Relaxed crystal structures

Zr5BN4 (Cmcm), relaxed in r2SCAN:
{"group": "Cmcm", "cell": {"a": 3.294, "b": 46.62, "c": 3.225}, "sites": [["Zr", "4c", 0, 0.0301, 0.25], ["Zr", "4c", 0, 0.1264, 0.25], ["Zr", "4c", 0, 0.2264, 0.25], ["Zr", "4c", 0, 0.3233, 0.25], ["Zr", "4c", 0, 0.4202, 0.25], ["N", "4c", 0, 0.0782, 0.25], ["N", "4c", 0, 0.1764, 0.25], ["N", "4c", 0, 0.2754, 0.25], ["N", "4c", 0, 0.3719, 0.25], ["B", "4c", 0, 0.4909, 0.25]]}

Zr4N5 (C2/m), relaxed in r2SCAN:
{"group": "C2/m", "cell": {"a": 10.78, "b": 3.224, "c": 8.121, "beta": 122.56}, "sites": [["Zr", "4i", 0.2327, 0, 0.3178], ["Zr", "4i", 0.4151, 0, 0.1161], ["N", "2a", 0, 0, 0], ["N", "4i", 0.1975, 0, 0.8112], ["N", "4i", 0.3757, 0, 0.6233]]}
